Relaxed structures from a DFT study of BBB adsorbed on Al/Ni-terminated NiAl(110)

They can include metastable forms and reference structures, such as a clean host or a free molecule. Learned potentials proposed many of the starting structures, and made any amorphous part.

A slab (Al32B3Ni32), relaxed in rev-vdW-DF2 with the first 32 atoms held:
67
Lattice="9.9787 0 0 -3.3262 9.408 0 0 0 20" pbc="T T F"
Ni 0 0 6
Al 2.495 0 6
Ni 4.989 0 6
Al 7.484 0 6
Al -0.832 2.352 6
Ni 1.663 2.352 6
Al 4.158 2.352 6
Ni 6.652 2.352 6
Ni -1.663 4.704 6
Al 0.832 4.704 6
Ni 3.326 4.704 6
Al 5.821 4.704 6
Al -2.495 7.056 6
Ni 0 7.056 6
Al 2.495 7.056 6
Ni 4.989 7.056 6
Al 0.832 1.176 8.037
Ni 3.326 1.176 8.037
Al 5.821 1.176 8.037
Ni 8.316 1.176 8.037
Ni 0 3.528 8.037
Al 2.495 3.528 8.037
Ni 4.989 3.528 8.037
Al 7.484 3.528 8.037
Al -0.832 5.88 8.037
Ni 1.663 5.88 8.037
Al 4.158 5.88 8.037
Ni 6.653 5.88 8.037
Ni -1.663 8.232 8.037
Al 0.832 8.232 8.037
Ni 3.326 8.232 8.037
Al 5.821 8.232 8.037
Ni 5.002 0.006 10.046
Al 2.539 0.064 10.041
Ni 6.669 2.341 10.036
Ni 1.664 2.369 10.045
Ni 3.309 4.717 10.036
Ni 8.314 4.69 10.046
Ni 4.974 7.05 10.045
Al 7.439 6.993 10.04
Al -0.818 2.336 10.05
Al 4.163 2.361 10.065
Al 0.816 4.722 10.05
Al 5.814 4.696 10.065
Ni -0.03 7.078 10.078
Al 2.473 7.064 10.05
Ni -3.299 9.389 10.075
Al 4.178 9.401 10.05
Ni -1.681 8.243 11.848
Ni 8.346 1.154 11.984
Ni -0.001 3.529 11.96
Ni 4.989 3.529 11.986
Ni 1.629 5.904 11.985
Ni 3.325 8.233 11.96
Ni 3.389 1.267 12.148
Ni 6.589 5.791 12.147
Al 0.854 1.222 12.228
Al 5.855 1.182 12.178
Al 7.49 3.494 12.178
Al 2.487 3.564 12.178
Al -0.854 5.84 12.228
Al 4.121 5.876 12.178
Al 5.785 8.196 12.228
Al 0.861 8.266 12.228
B 2.536 0.04 13.372
B 7.46 7.003 13.372
B -1.637 8.213 13.91

A slab (Al32B3Ni32), relaxed in rev-vdW-DF2 with the first 32 atoms held:
67
Lattice="9.9787 0 0 -3.3262 9.408 0 0 0 20" pbc="T T F"
Ni 0 0 6
Al 2.495 0 6
Ni 4.989 0 6
Al 7.484 0 6
Al -0.832 2.352 6
Ni 1.663 2.352 6
Al 4.158 2.352 6
Ni 6.652 2.352 6
Ni -1.663 4.704 6
Al 0.832 4.704 6
Ni 3.326 4.704 6
Al 5.821 4.704 6
Al -2.495 7.056 6
Ni 0 7.056 6
Al 2.495 7.056 6
Ni 4.989 7.056 6
Al 0.832 1.176 8.037
Ni 3.326 1.176 8.037
Al 5.821 1.176 8.037
Ni 8.316 1.176 8.037
Ni 0 3.528 8.037
Al 2.495 3.528 8.037
Ni 4.989 3.528 8.037
Al 7.484 3.528 8.037
Al -0.832 5.88 8.037
Ni 1.663 5.88 8.037
Al 4.158 5.88 8.037
Ni 6.653 5.88 8.037
Ni -1.663 8.232 8.037
Al 0.832 8.232 8.037
Ni 3.326 8.232 8.037
Al 5.821 8.232 8.037
Al 2.51 0.02 10.035
Ni 9.971 0.001 10.029
Al 4.171 2.343 10.046
Al -0.827 2.363 10.044
Ni 1.673 2.355 10.022
Al 0.817 4.694 10.017
Ni 3.342 4.704 10.042
Al 2.473 7.033 10.021
Ni -0.028 7.057 10.027
Ni 6.657 2.341 10.064
Al 5.812 4.708 10.061
Ni 8.273 4.728 10.061
Ni 4.989 7.059 10.075
Al 7.468 7.055 10.051
Ni 1.699 9.4 10.099
Al 4.158 9.405 10.162
Ni 1.572 5.81 11.945
Ni -1.616 8.268 11.927
Ni 3.367 1.197 11.985
Ni 4.985 3.49 11.976
Ni 0.02 3.562 11.968
Ni 8.44 1.352 12.117
Ni 6.663 5.846 12.075
Ni 3.02 8.018 12.091
Al 6.002 8.392 12.123
Al 0.911 1.234 12.182
Al 5.859 1.173 12.229
Al 2.489 3.511 12.177
Al 7.497 3.557 12.179
Al 4.033 5.8 12.197
Al -0.848 5.88 12.172
Al 0.716 8.22 12.188
B 4.186 9.308 13.064
B 5.622 6.665 13.423
B 4.467 7.759 13.543
